Relaxed point defects in CuBe2GaTe4 (I-42m)

Each is one defect in a periodic cell, named by the atoms that it adds and removes. Nearby atoms may have rearranged, and its site needn't be the most stable one. Unless it was free, the lattice is the bulk crystal's, which may come from another functional.

Ga in place of one Te atom (Be12Cu6Ga7Te23, charge -1), relaxed in r2SCAN:
48
Lattice="2.9202 -8.7607 -5.8451 2.9202 8.7607 -5.8451 8.7607 -2.9202 5.8451" pbc="T T T"
Be 8.751 -0.036 -8.81
Be 5.798 2.865 -8.809
Be 5.88 -2.904 -8.737
Te 4.374 -4.341 -7.449
Te 7.37 -1.525 -7.354
Te 4.303 1.515 -7.344
Ga 5.849 -0.003 -5.867
Ga 5.49 -6.204 -5.827
Cu 8.7 -3.016 -5.769
Ga 11.657 0.041 -5.814
Cu 2.907 2.96 -5.796
Te 7.193 -4.505 -4.336
Te 4.361 -1.522 -4.332
Te 10.171 -1.508 -4.278
Te 7.344 1.497 -4.299
Te 4.385 4.393 -4.289
Te 13.255 -4.254 -4.248
Ga 4.421 -7.284 -3.877
Be 8.71 -5.835 -2.961
Be 5.845 -2.989 -2.972
Be 3.002 0.019 -2.974
Be 11.681 -2.891 -2.888
Be 8.757 0.004 -2.924
Be 5.863 2.935 -2.936
Te 10.275 -10.151 -1.564
Te 7.26 -7.294 -1.579
Te 4.387 -4.441 -1.585
Te 10.237 -4.433 -1.589
Te 1.511 -1.38 -1.561
Te 7.254 -1.445 -1.593
Te 4.425 1.46 -1.616
Te 10.275 1.462 -1.552
Te 7.294 4.457 -1.555
Cu 5.85 0.037 -0.052
Cu 11.676 -5.874 -0.04
Cu 5.855 -5.834 -0.019
Ga 2.99 -2.904 -0.001
Ga 8.776 -2.907 -0.04
Ga 8.817 3 -0.005
Te 7.291 -4.393 1.547
Te 7.284 1.489 1.501
Te 10.253 -7.256 1.576
Te 4.468 -1.406 1.553
Te 10.234 -1.426 1.559
Be 8.787 -5.808 2.917
Be 5.875 -2.888 2.91
Be 8.778 0.091 2.876
Cu 8.699 -2.956 5.704

Ga in place of one Te atom (Be12Cu6Ga7Te23, charge -3), loosely relaxed in r2SCAN:
48
Lattice="2.9202 -8.7607 -5.8451 2.9202 8.7607 -5.8451 8.7607 -2.9202 5.8451" pbc="T T T"
Be 5.821 -2.913 -8.762
Te 4.366 -4.368 -7.439
Te 7.357 -1.537 -7.384
Te 4.318 1.512 -7.375
Cu 2.944 -2.934 -5.877
Ga 5.853 -0.011 -5.894
Cu 3.093 -8.587 -5.762
Cu 8.783 -2.935 -5.804
Cu 2.913 2.943 -5.82
Ga 5.453 -6.19 -5.613
Te 7.308 -4.387 -4.342
Te 13.25 -4.268 -4.334
Te 4.375 -1.499 -4.31
Te 10.232 -1.453 -4.302
Te 7.341 1.495 -4.308
Te 4.381 4.395 -4.306
Ga 4.235 -7.457 -3.991
Be 5.767 -8.767 -3.029
Be 2.946 -5.909 -3.016
Be 8.682 -5.825 -2.952
Be 5.884 -2.979 -2.972
Be 11.709 -2.905 -2.938
Be 2.968 0.013 -2.926
Be 8.783 0.007 -2.936
Be 5.829 2.912 -2.929
Te 7.2 -7.307 -1.623
Te 4.39 -4.448 -1.615
Te 10.259 -4.422 -1.592
Te 1.436 -1.375 -1.554
Te 7.267 -1.423 -1.578
Te 4.383 1.474 -1.578
Te 10.263 1.467 -1.554
Te 7.294 4.417 -1.554
Te 10.295 -10.252 -1.544
Ga 8.798 -8.658 -0.055
Cu 5.844 -5.838 -0.036
Ga 3.006 -2.877 -0.049
Ga 8.783 -2.914 -0.041
Cu 5.803 0.008 -0.045
Ga 8.771 2.946 0.072
Te 7.278 -4.407 1.527
Te 10.278 -7.239 1.592
Te 4.443 -1.427 1.594
Te 10.24 -1.423 1.556
Te 7.216 1.421 1.552
Be 8.804 -5.807 2.902
Be 5.871 -2.898 2.921
Be 8.744 0.036 2.925

Ga in place of one Te atom (Be12Cu6Ga7Te23, charge +2, atomic moments summing to 0.6 μB), relaxed in r2SCAN:
48
Lattice="2.9202 -8.7607 -5.8451 2.9202 8.7607 -5.8451 8.7607 -2.9202 5.8451" pbc="T T T"
Be 5.885 -2.933 -8.774
Be 5.604 3.012 -8.606
Be 9.122 -0.397 -8.413
Te 4.355 -4.316 -7.428
Te 7.311 -1.5 -7.37
Te 4.294 1.461 -7.347
Ga 5.779 -5.933 -5.915
Cu 8.723 -2.98 -5.798
Ga 5.844 0.018 -5.784
Ga 11.634 0.001 -5.767
Cu 8.746 2.915 -5.833
Ga 5.856 5.803 -5.811
Ga 3.755 -6.987 -4.633
Te 7.25 -4.439 -4.29
Te 4.342 -1.513 -4.296
Te 10.152 -1.527 -4.254
Te 7.348 1.495 -4.261
Te 4.373 4.337 -4.266
Te 13.211 -4.315 -4.235
Be 8.759 -5.861 -2.952
Be 5.82 -2.95 -2.943
Be 11.645 -2.939 -2.891
Be 2.963 0.014 -2.949
Be 8.746 -0.012 -2.899
Be 5.878 2.929 -2.909
Be 11.661 2.969 -2.87
Te 4.388 -4.461 -1.579
Te 10.224 -4.44 -1.56
Te 7.254 -1.458 -1.564
Te 4.44 1.413 -1.577
Te 10.268 1.438 -1.552
Te 10.289 -10.143 -1.532
Te 7.262 -7.278 -1.542
Te 1.5 -1.394 -1.521
Te 7.291 4.444 -1.539
Cu 11.562 5.762 -0.106
Cu 11.682 -5.841 -0.022
Ga 8.767 -2.915 -0.011
Cu 5.888 0.031 -0.025
Cu 11.657 0.03 0.044
Ga 8.784 2.944 -0.013
Te 4.499 -1.447 1.528
Te 7.298 1.452 1.536
Te 10.239 -7.231 1.561
Te 7.29 -4.42 1.553
Te 10.257 -1.442 1.564
Be 5.9 -2.96 2.942
Be 8.81 0.064 2.876

Ga in place of one Te atom (Be12Cu6Ga7Te23, charge -2, atomic moments summing to 0.5 μB), relaxed in r2SCAN:
48
Lattice="2.9202 -8.7607 -5.8451 2.9202 8.7607 -5.8451 8.7607 -2.9202 5.8451" pbc="T T T"
Be 5.821 2.839 -8.85
Be 5.844 -2.909 -8.75
Te 4.374 -4.358 -7.439
Te 7.364 -1.535 -7.371
Te 4.305 1.511 -7.359
Ga 5.85 -0.011 -5.884
Cu 3.039 -8.603 -5.795
Cu 8.745 -2.976 -5.787
Cu 2.904 2.948 -5.81
Ga 5.485 -6.199 -5.718
Te 7.256 -4.442 -4.339
Te 13.249 -4.266 -4.3
Te 4.365 -1.509 -4.319
Te 10.202 -1.481 -4.291
Te 7.342 1.494 -4.307
Te 4.379 4.39 -4.301
Ga 4.295 -7.415 -3.974
Be 5.791 -8.786 -3.005
Be 8.7 -5.831 -2.958
Be 5.864 -2.983 -2.974
Be 11.698 -2.905 -2.916
Be 2.984 0.013 -2.941
Be 8.77 0.007 -2.931
Be 5.846 2.922 -2.936
Te 7.233 -7.302 -1.602
Te 4.381 -4.444 -1.606
Te 10.248 -4.428 -1.59
Te 7.262 -1.436 -1.586
Te 4.407 1.469 -1.597
Te 10.267 1.469 -1.554
Te 7.296 4.435 -1.557
Te 10.283 -10.196 -1.545
Te 1.47 -1.37 -1.538
Ga 8.761 -8.685 -0.006
Cu 11.692 -5.862 -0.036
Cu 5.845 -5.836 -0.035
Ga 2.991 -2.898 -0.025
Ga 8.783 -2.909 -0.041
Cu 5.828 0.021 -0.049
Ga 8.791 2.973 0.03
Te 7.284 -4.399 1.534
Te 7.254 1.456 1.522
Te 10.264 -7.248 1.58
Te 4.453 -1.422 1.565
Te 10.238 -1.425 1.561
Be 8.798 -5.8 2.914
Be 5.876 -2.893 2.916
Be 8.759 0.065 2.905

Ga in place of one Cu atom (Be12Cu5Ga7Te24, charge +2), loosely relaxed in r2SCAN:
48
Lattice="2.9202 -8.7607 -5.8451 2.9202 8.7607 -5.8451 8.7607 -2.9202 5.8451" pbc="T T T"
Be 5.891 -2.934 -8.754
Be 8.795 -0.051 -8.739
Be 5.784 2.949 -8.741
Te 4.345 -4.316 -7.405
Te 7.331 -1.489 -7.401
Te 4.341 1.496 -7.403
Ga 5.907 -5.781 -5.922
Cu 8.752 2.912 -5.856
Ga 2.924 -8.754 -5.839
Cu 8.742 -2.934 -5.847
Ga 5.834 0.005 -5.846
Ga 11.612 0.047 -5.772
Ga 5.883 5.777 -5.773
Te 4.4 -7.28 -4.277
Te 7.325 -4.35 -4.275
Te 13.121 -4.39 -4.284
Te 4.341 -1.484 -4.284
Te 10.157 -1.505 -4.286
Te 7.33 1.488 -4.299
Te 4.335 4.323 -4.279
Be 11.622 2.899 -2.952
Be 8.773 -5.831 -2.926
Be 5.833 -2.905 -2.927
Be 11.646 -2.871 -2.9
Be 2.948 0.046 -2.947
Be 8.729 -0.011 -2.931
Be 5.851 2.902 -2.941
Be 8.746 5.78 -2.943
Te 10.217 -10.205 -1.562
Te 7.275 -7.261 -1.567
Te 4.409 -4.41 -1.565
Te 10.251 -4.402 -1.559
Te 1.468 -1.467 -1.561
Te 7.257 -1.429 -1.554
Te 4.437 1.418 -1.558
Te 10.253 1.399 -1.578
Te 7.247 4.412 -1.563
Ga 8.713 2.858 -0.083
Cu 11.675 -5.817 0
Ga 8.755 -2.908 -0.007
Cu 5.857 -0.002 0.009
Cu 11.674 -0.003 -0.004
Te 7.265 -4.417 1.542
Te 10.251 -7.243 1.557
Te 4.438 -1.434 1.566
Te 10.258 -1.43 1.555
Te 7.278 1.428 1.568
Be 8.825 0.029 2.888

Ga in place of one Be atom (Be11Cu6Ga7Te24, charge +1), loosely relaxed in r2SCAN:
48
Lattice="2.9202 -8.7607 -5.8451 2.9202 8.7607 -5.8451 8.7607 -2.9202 5.8451" pbc="T T T"
Be 5.834 -2.922 -8.771
Be 8.785 -0.029 -8.756
Ga 5.837 2.916 -8.765
Te 4.34 -4.34 -7.409
Te 7.334 -1.498 -7.405
Te 4.264 1.413 -7.309
Ga 5.876 -5.808 -5.898
Cu 2.943 -2.889 -5.871
Ga 11.634 -0.043 -5.893
Cu 8.757 -2.927 -5.843
Ga 5.873 -0.043 -5.806
Cu 8.793 2.895 -5.814
Ga 5.81 5.874 -5.804
Te 4.418 -7.41 -4.385
Te 7.328 -4.355 -4.285
Te 13.168 -4.356 -4.292
Te 4.348 -1.506 -4.268
Te 10.184 -1.496 -4.284
Te 7.339 1.489 -4.283
Te 4.349 4.346 -4.277
Be 11.657 -2.956 -2.957
Be 8.76 -5.852 -2.937
Be 5.881 -2.891 -2.937
Be 2.927 0.009 -2.924
Be 8.771 0.006 -2.921
Be 5.855 2.922 -2.925
Be 11.656 2.935 -2.91
Be 8.757 5.833 -2.92
Te 10.256 -10.258 -1.567
Te 7.252 -7.264 -1.574
Te 10.239 -4.416 -1.569
Te 1.436 -1.433 -1.571
Te 7.283 -1.414 -1.551
Te 4.432 1.426 -1.57
Te 10.259 1.43 -1.556
Te 7.269 4.415 -1.554
Te 4.499 -4.341 -1.465
Ga 8.762 -2.918 0
Cu 5.846 0.004 0.001
Cu 11.651 0.021 0.034
Ga 8.758 2.919 -0.007
Cu 11.654 5.808 -0.032
Te 10.177 -7.2 1.458
Te 7.274 -4.405 1.569
Te 4.426 -1.424 1.565
Te 10.239 -1.433 1.572
Te 7.273 1.432 1.554
Be 8.755 0.005 2.915

Be in place of one Cu atom (Be33Cu15Ga16Te64, charge +1), relaxed in r2SCAN:
128
Lattice="11.681 11.681 0 -11.681 11.681 0 0 11.681 11.6902" pbc="T T T"
Ga -2.916 8.745 0.007
Cu 5.829 11.668 -0.001
Ga 2.918 14.577 0.007
Cu -5.838 17.511 0.006
Cu 0.004 17.497 -0.001
Ga 2.937 20.408 0.05
Ga 8.746 14.597 0.05
Te -10.295 13.082 1.503
Te -1.403 21.971 1.497
Te -1.435 4.433 1.561
Te -4.428 7.27 1.558
Te 1.413 7.273 1.56
Te -7.26 10.261 1.559
Te -1.435 10.258 1.555
Te 4.398 10.255 1.555
Te -4.42 13.109 1.561
Te 1.412 13.106 1.562
Te 7.237 13.104 1.569
Te -7.29 16.085 1.555
Te -1.436 16.092 1.555
Te 4.403 16.097 1.551
Te 1.41 18.934 1.568
Te -4.412 18.963 1.563
Be -2.928 5.865 2.931
Be 2.913 5.856 2.919
Be -5.832 8.769 2.933
Be 0 8.778 2.923
Be 5.836 8.779 2.922
Be -2.914 11.694 2.922
Be 2.918 11.695 2.922
Be 8.76 11.72 2.924
Be -5.837 14.607 2.922
Be 0.001 14.611 2.924
Be 5.83 14.623 2.933
Be 11.653 14.616 2.923
Be -2.91 17.533 2.921
Be 2.931 17.528 2.931
Be 0.028 20.456 2.924
Be 2.923 23.349 2.92
Te -1.478 7.337 4.293
Te -4.329 10.191 4.286
Te 1.509 10.188 4.287
Te -7.327 13.169 4.284
Te -1.477 13.173 4.296
Te 4.357 13.174 4.293
Te -10.18 16.023 4.277
Te -4.333 16.03 4.282
Te 1.507 16.028 4.283
Te 7.343 16.034 4.286
Te -7.318 19.01 4.289
Te -1.473 19.021 4.287
Te 4.365 19.013 4.294
Te -4.331 21.874 4.28
Te 1.51 21.871 4.288
Te -1.481 24.856 4.296
Ga 0.002 11.66 5.84
Cu -2.917 14.588 5.847
Cu 2.925 14.596 5.843
Cu 8.757 14.596 5.844
Ga -5.838 17.499 5.847
Ga 0.017 17.503 5.848
Ga 5.842 17.505 5.848
Cu -8.759 20.43 5.846
Cu -2.919 20.431 5.842
Cu 2.928 20.43 5.846
Cu 8.759 20.428 5.843
Ga 5.844 23.333 5.848
Ga -5.84 23.36 5.849
Cu 2.92 26.27 5.841
Ga -0.013 29.182 5.848
Ga 0.002 23.343 5.855
Te -1.507 10.186 7.405
Te -4.346 13.172 7.409
Te 1.485 13.179 7.395
Te -7.346 16.027 7.409
Te -1.501 16.022 7.412
Te 4.336 16.032 7.403
Te -10.201 19.024 7.405
Te -4.357 19.015 7.402
Te 1.484 19.024 7.399
Te 7.325 19.016 7.399
Te -7.352 21.872 7.412
Te -1.509 21.869 7.403
Te 4.332 21.872 7.406
Te -4.353 24.86 7.4
Te 1.484 24.859 7.397
Te -1.508 27.706 7.406
Be 2.922 11.72 8.768
Be -5.84 14.606 8.769
Be 0.03 14.617 8.767
Be 5.851 14.625 8.758
Be -8.767 17.531 8.769
Be -2.912 17.536 8.77
Be 2.93 17.546 8.759
Be 8.754 17.527 8.762
Be 5.836 20.45 8.758
Be -5.834 20.462 8.768
Be 0.002 20.46 8.766
Be 11.657 20.454 8.768
Be 8.763 23.347 8.773
Be -2.917 23.376 8.769
Be 2.917 23.375 8.769
Be 0.001 26.293 8.767
Te -4.385 16.08 10.137
Te 1.44 16.111 10.13
Te -7.267 18.966 10.127
Te -1.415 18.957 10.128
Te 4.429 18.953 10.132
Te -4.392 21.933 10.136
Te 1.44 21.935 10.136
Te 7.268 21.937 10.134
Te -7.238 24.789 10.123
Te -1.412 24.79 10.128
Te 4.422 24.791 10.13
Te -4.397 27.774 10.141
Te 1.444 27.768 10.136
Te -1.407 30.616 10.124
Te -1.387 13.085 10.189
Te -10.268 21.965 10.197
Ga 2.938 14.599 11.647
Ga 8.751 20.408 11.648
Be 0.003 11.684 11.687
Cu -5.84 17.511 11.681
Cu -0.001 17.523 11.688
Ga 2.919 20.424 11.687
Cu -5.826 23.352 11.688
Cu 0.001 23.351 11.689
Ga -2.914 26.259 11.688

One Cu vacancy (Be32Cu15Ga16Te64, charge -1), relaxed in r2SCAN:
127
Lattice="11.681 11.681 0 -11.681 11.681 0 0 11.681 11.6902" pbc="T T T"
Ga 2.923 8.738 0.007
Ga -8.804 14.537 0.049
Ga -2.923 14.586 0.007
Cu -5.842 17.511 0.002
Cu 0.001 17.527 -0.001
Ga -2.875 20.467 0.047
Te -1.44 4.397 1.549
Te -7.297 10.252 1.55
Te -10.331 13.04 1.522
Te -7.285 16.093 1.546
Te -4.422 18.956 1.55
Te -1.364 22.006 1.501
Te -4.428 7.268 1.56
Te 1.411 7.265 1.558
Te -1.441 10.255 1.553
Te 4.406 10.258 1.552
Te -4.434 13.109 1.558
Te 1.414 13.112 1.558
Te 7.272 13.112 1.555
Te -1.438 16.103 1.553
Te 4.405 16.098 1.556
Te 1.418 18.966 1.557
Be -2.911 5.845 2.912
Be 2.924 5.848 2.921
Be -5.85 8.781 2.915
Be -0.001 8.772 2.924
Be 5.847 8.771 2.922
Be -8.79 11.723 2.898
Be -2.924 11.697 2.921
Be 2.924 11.695 2.921
Be -11.65 14.582 2.898
Be -5.851 14.618 2.922
Be -0.002 14.619 2.924
Be 5.85 14.607 2.915
Be -2.925 17.544 2.92
Be 2.915 17.544 2.914
Be -0.032 20.486 2.896
Be -2.886 23.342 2.892
Te -1.478 7.328 4.292
Te -4.34 10.193 4.285
Te 1.504 10.193 4.283
Te -7.326 13.172 4.288
Te -1.479 13.172 4.29
Te 4.365 13.172 4.292
Te -10.176 16.027 4.28
Te -4.338 16.033 4.282
Te 1.504 16.036 4.286
Te 7.348 16.03 4.284
Te -7.318 19.013 4.29
Te -1.48 19.021 4.285
Te 4.363 19.013 4.292
Te -4.33 21.872 4.278
Te 1.504 21.87 4.284
Te -1.478 24.851 4.289
Cu -2.924 14.593 5.841
Cu 2.916 14.586 5.845
Ga -5.841 17.502 5.846
Ga -0.017 17.503 5.846
Ga 5.842 17.5 5.849
Cu -8.76 20.429 5.842
Cu -2.923 20.43 5.842
Cu 2.918 20.433 5.844
Cu 8.764 20.433 5.844
Ga -5.841 23.326 5.848
Ga 0.001 23.342 5.836
Ga 5.841 23.36 5.848
Cu -2.915 26.267 5.843
Cu 2.921 26.273 5.843
Ga 0.017 29.184 5.848
Ga 0 11.662 5.857
Te -1.507 10.189 7.405
Te -4.354 13.179 7.402
Te 1.48 13.176 7.402
Te -7.348 16.032 7.405
Te -1.511 16.026 7.408
Te 4.331 16.029 7.407
Te -10.198 19.024 7.405
Te -4.363 19.017 7.398
Te 1.48 19.012 7.399
Te 7.324 19.018 7.402
Te -7.357 21.87 7.411
Te -1.508 21.872 7.405
Te 4.338 21.871 7.405
Te -4.364 24.858 7.399
Te 1.481 24.857 7.4
Te -1.506 27.715 7.405
Be -2.893 11.724 8.79
Be -5.834 14.62 8.765
Be -0.036 14.585 8.79
Be 5.83 14.608 8.776
Be -8.758 17.543 8.768
Be -2.928 17.529 8.766
Be 2.909 17.525 8.779
Be 8.767 17.544 8.778
Be -11.65 20.487 8.793
Be -5.85 20.452 8.766
Be -0.002 20.454 8.765
Be 5.85 20.464 8.776
Be -8.797 23.342 8.797
Be -2.926 23.375 8.769
Be 2.923 23.376 8.768
Be 0.002 26.3 8.767
Te -4.394 16.088 10.143
Te 1.441 16.073 10.143
Te -1.416 18.947 10.129
Te -7.263 18.958 10.139
Te 4.425 18.951 10.128
Te -4.405 21.934 10.139
Te 1.443 21.932 10.138
Te 7.3 21.931 10.142
Te -7.275 24.794 10.135
Te -1.417 24.795 10.131
Te 4.43 24.793 10.131
Te -4.401 27.775 10.137
Te 1.441 27.78 10.139
Te -1.419 30.649 10.135
Te -1.357 13.046 10.167
Te -10.313 22 10.19
Ga -2.878 14.54 11.647
Ga -8.806 20.466 11.647
Cu -0.002 17.497 11.688
Ga -2.922 20.419 11.687
Cu -5.857 23.351 11.688
Cu 0 23.351 11.688
Cu 5.855 23.353 11.689
Ga 2.925 26.267 11.689
Cu 5.84 29.192 11.684

Cu in place of one Be atom (Be31Cu17Ga16Te64, charge -1), relaxed in r2SCAN:
128
Lattice="11.681 11.681 0 -11.681 11.681 0 0 11.681 11.6902" pbc="T T T"
Ga -2.923 2.958 0.015
Ga 2.913 8.745 0.006
Cu -5.84 11.668 -0.001
Cu -0.001 11.668 0.001
Cu 5.843 11.677 0.003
Ga -8.763 14.54 0.016
Cu -5.846 17.497 0.005
Cu -0.002 17.507 0.001
Ga -2.92 20.432 0.005
Te -1.481 4.472 1.531
Te -10.224 13.049 1.533
Te -4.438 7.282 1.555
Te 1.419 7.263 1.563
Te -7.265 10.24 1.553
Te -1.44 10.25 1.554
Te 4.402 10.254 1.554
Te -4.423 13.113 1.562
Te 1.421 13.112 1.558
Te 7.268 13.116 1.557
Te -7.289 16.086 1.558
Te -1.443 16.092 1.556
Te 4.4 16.093 1.556
Te -4.424 18.949 1.558
Te 1.418 18.953 1.558
Te -1.444 21.938 1.558
Be -2.931 5.862 2.894
Be -5.839 8.773 2.92
Be -0.003 8.763 2.924
Be 5.839 8.771 2.928
Be -8.755 11.68 2.895
Be -2.924 11.688 2.921
Be 2.921 11.691 2.925
Be -5.851 14.615 2.924
Be 0 14.613 2.923
Be 5.851 14.611 2.92
Cu 11.677 14.604 2.926
Be -2.927 17.532 2.926
Be 2.918 17.536 2.921
Be 0.002 20.462 2.923
Be -8.753 17.54 2.953
Be -2.937 23.361 2.953
Te -1.478 7.324 4.288
Te -4.336 10.187 4.292
Te 1.499 10.19 4.288
Te -7.332 13.173 4.289
Te -1.486 13.174 4.288
Te 4.356 13.179 4.287
Te -4.342 16.028 4.291
Te 1.499 16.032 4.288
Te 7.348 16.031 4.284
Te -10.12 16.068 4.314
Te -7.315 19.031 4.295
Te -1.484 19.016 4.287
Te 4.353 19.017 4.292
Te -4.356 21.853 4.294
Te 1.493 21.878 4.288
Te -1.548 24.812 4.318
Ga -0.002 11.668 5.847
Cu -2.921 14.589 5.848
Cu 2.917 14.588 5.848
Ga -11.633 17.506 5.829
Ga -5.843 17.512 5.847
Ga -0.004 17.51 5.847
Ga 5.84 17.5 5.838
Cu -2.923 20.425 5.85
Cu 2.908 20.432 5.845
Cu 8.77 20.423 5.845
Ga -5.844 23.35 5.845
Ga -0.051 23.347 5.833
Ga 5.838 23.355 5.84
Cu -8.746 14.6 5.861
Cu -8.762 20.432 5.851
Cu -2.935 26.263 5.859
Te -1.503 10.195 7.409
Te -4.361 13.173 7.402
Te 1.476 13.176 7.404
Te -7.336 16.041 7.417
Te -1.502 16.03 7.407
Te 4.338 16.031 7.405
Te -10.2 19.028 7.416
Te -4.364 19.015 7.403
Te 1.48 19.008 7.406
Te 7.32 19.009 7.398
Te -7.341 21.873 7.403
Te -1.504 21.855 7.418
Te 4.34 21.871 7.401
Te -4.367 24.849 7.411
Te 1.47 24.846 7.382
Te -1.488 27.719 7.385
Be 0.002 8.772 8.77
Be -2.917 11.703 8.779
Be 2.927 11.696 8.766
Be -5.845 14.618 8.767
Be -0.006 14.611 8.787
Be 5.838 14.605 8.767
Be -8.763 17.542 8.772
Be -2.928 17.533 8.767
Be 2.913 17.521 8.781
Be 8.773 17.527 8.757
Be 5.836 20.449 8.768
Be -5.844 20.455 8.77
Be -0.008 20.451 8.77
Be -2.918 23.368 8.769
Be 2.91 23.378 8.757
Be -0.001 26.293 8.75
Te -4.42 16.096 10.12
Te 4.418 18.947 10.138
Te -7.261 18.954 10.135
Te -1.425 18.955 10.122
Te -10.241 21.931 10.123
Te -4.405 21.936 10.134
Te 1.436 21.934 10.133
Te 7.274 21.935 10.135
Te -7.246 24.789 10.12
Te -1.414 24.793 10.13
Te 4.417 24.79 10.129
Te -4.401 27.776 10.129
Te 1.432 27.775 10.132
Te -1.421 30.632 10.135
Te -1.431 13.121 10.154
Te 1.44 16.081 10.154
Cu -0.011 17.522 11.681
Ga -2.924 20.427 11.687
Ga -2.922 26.266 11.687
Ga 2.919 26.272 11.687
Cu 5.837 29.191 11.688
Ga 2.918 32.113 11.688
Cu 0.006 35.016 11.681
